Relaxed structures: Im-3m Nb(110) on P-3m1 BaMg2Sb2(0001)

10 cells of Nb(110) on 4 of BaMg2Sb2(0001), with [1-10] along [11-20]; the film is strained by +2.5% and +0.4% in the plane and −2.4% along its normal. The learned potential PET-MAD placed the film on the substrate, for up to three pairs of terminations. DFT then relaxed up to 6 Å on each side of the interface, with the rest of the substrate held and the rest of the film rigid, and the same atoms of each slab alone.

The interface (Ba12Mg24Nb50Sb24), relaxed in r2SCAN+rVV10:
110
Lattice="4.7759 0 0 0 16.5441 0 0 0 48" pbc="T T F"
Mg 2.384 1.381 7.44
Mg 4.771 5.517 7.44
Mg 2.384 9.653 7.44
Mg 4.771 13.789 7.44
Sb 4.774 2.758 7.973
Sb 2.386 6.894 7.973
Sb 4.774 11.03 7.973
Sb 2.386 15.166 7.973
Ba 0.001 0.003 10.278
Ba 2.389 4.139 10.278
Ba 0.001 8.275 10.278
Ba 2.389 12.412 10.278
Sb 2.388 1.379 12.46
Sb 0 5.515 12.46
Sb 2.388 9.651 12.46
Sb 0 13.787 12.46
Mg 0 2.757 13.337
Mg 2.388 6.893 13.337
Mg 0 11.029 13.337
Mg 2.388 15.165 13.337
Mg 2.388 1.379 15.356
Mg 0 5.515 15.356
Mg 2.388 9.651 15.356
Mg 0 13.787 15.356
Sb 0 2.757 16.233
Sb 2.388 6.893 16.233
Sb 0 11.029 16.233
Sb 2.388 15.165 16.233
Ba 0 0 18.421
Ba 2.388 4.136 18.421
Ba 0 8.272 18.421
Ba 2.388 12.408 18.421
Sb 2.388 1.379 20.609
Sb 0 5.515 20.609
Sb 2.388 9.651 20.609
Sb 0 13.787 20.609
Mg 0 2.757 21.486
Mg 2.388 6.893 21.486
Mg 0 11.029 21.486
Mg 2.388 15.165 21.486
Mg 2.388 1.379 23.505
Mg 0 5.515 23.505
Mg 2.388 9.651 23.505
Mg 0 13.787 23.505
Sb 0 2.757 24.382
Sb 2.388 6.893 24.382
Sb 0 11.029 24.382
Sb 2.388 15.165 24.382
Ba 4.756 -0.001 26.486
Ba 0.018 8.273 26.489
Ba 2.565 4.161 26.607
Ba 2.212 12.434 26.609
Sb 2.811 1.365 28.959
Sb 0.395 5.593 29.007
Sb 1.98 9.635 28.955
Sb 4.375 13.868 29.011
Mg 2.824 7.039 29.162
Mg 1.946 15.322 29.165
Mg 0.433 2.775 29.252
Mg 4.357 11.049 29.253
Nb 1.069 7.574 31.42
Nb 3.719 15.847 31.418
Nb 1.219 0.906 31.52
Nb 3.569 9.176 31.518
Nb 3.49 2.607 31.648
Nb 1.14 4.272 31.641
Nb 3.554 5.847 31.647
Nb 1.301 10.876 31.648
Nb 3.652 12.539 31.645
Nb 1.236 14.116 31.645
Nb 3.591 0.92 33.768
Nb 1.173 2.568 33.82
Nb 1.161 5.916 33.788
Nb 3.557 7.554 33.762
Nb 1.197 9.191 33.769
Nb 3.617 10.839 33.821
Nb 3.629 14.188 33.788
Nb 1.231 15.826 33.76
Nb 3.559 4.248 33.863
Nb 1.231 12.521 33.862
Nb 1.202 0.93 36.058
Nb 3.589 2.584 36.058
Nb 1.202 4.239 36.058
Nb 3.589 5.893 36.058
Nb 1.202 7.548 36.058
Nb 3.589 9.202 36.058
Nb 1.202 10.857 36.058
Nb 3.589 12.511 36.058
Nb 1.202 14.165 36.058
Nb 3.589 15.82 36.058
Nb 3.589 0.927 38.358
Nb 1.201 2.582 38.358
Nb 3.589 4.236 38.358
Nb 1.201 5.891 38.358
Nb 3.589 7.545 38.358
Nb 1.201 9.199 38.358
Nb 3.589 10.854 38.358
Nb 1.201 12.508 38.358
Nb 3.589 14.163 38.358
Nb 1.201 15.817 38.358
Nb 1.203 0.922 40.537
Nb 3.591 2.576 40.537
Nb 1.203 4.231 40.537
Nb 3.591 5.885 40.537
Nb 1.203 7.54 40.537
Nb 3.591 9.194 40.537
Nb 1.203 10.848 40.537
Nb 3.591 12.503 40.537
Nb 1.203 14.157 40.537
Nb 3.591 15.812 40.537

The strained slab of Im-3m Nb(110) alone (Nb50), relaxed in r2SCAN+rVV10:
50
Lattice="4.7759 0 0 0 16.5441 0 0 0 22.4" pbc="T T F"
Nb 1.199 0.932 6.744
Nb 3.587 2.586 6.744
Nb 1.198 4.241 6.743
Nb 3.589 5.896 6.744
Nb 1.2 7.549 6.744
Nb 3.591 9.204 6.744
Nb 1.201 10.858 6.744
Nb 3.59 12.513 6.743
Nb 1.199 14.168 6.744
Nb 3.588 15.821 6.744
Nb 3.588 0.935 8.928
Nb 1.2 2.59 8.928
Nb 3.588 4.244 8.928
Nb 1.201 5.899 8.928
Nb 3.59 7.553 8.928
Nb 1.202 9.207 8.928
Nb 3.59 10.862 8.928
Nb 1.202 12.516 8.928
Nb 3.589 14.171 8.928
Nb 1.201 15.825 8.928
Nb 1.201 0.939 11.201
Nb 3.589 2.594 11.201
Nb 1.201 4.248 11.201
Nb 3.589 5.902 11.201
Nb 1.201 7.557 11.201
Nb 3.589 9.211 11.201
Nb 1.201 10.866 11.201
Nb 3.589 12.52 11.201
Nb 1.201 14.174 11.201
Nb 3.589 15.829 11.201
Nb 3.589 0.936 13.502
Nb 1.201 2.591 13.502
Nb 3.589 4.245 13.502
Nb 1.201 5.899 13.502
Nb 3.589 7.554 13.502
Nb 1.201 9.208 13.502
Nb 3.589 10.863 13.502
Nb 1.201 12.517 13.502
Nb 3.589 14.172 13.502
Nb 1.201 15.826 13.502
Nb 1.202 0.931 15.681
Nb 3.59 2.585 15.681
Nb 1.202 4.24 15.681
Nb 3.59 5.894 15.681
Nb 1.202 7.549 15.681
Nb 3.59 9.203 15.681
Nb 1.202 10.857 15.681
Nb 3.59 12.512 15.681
Nb 1.202 14.166 15.681
Nb 3.59 15.821 15.681
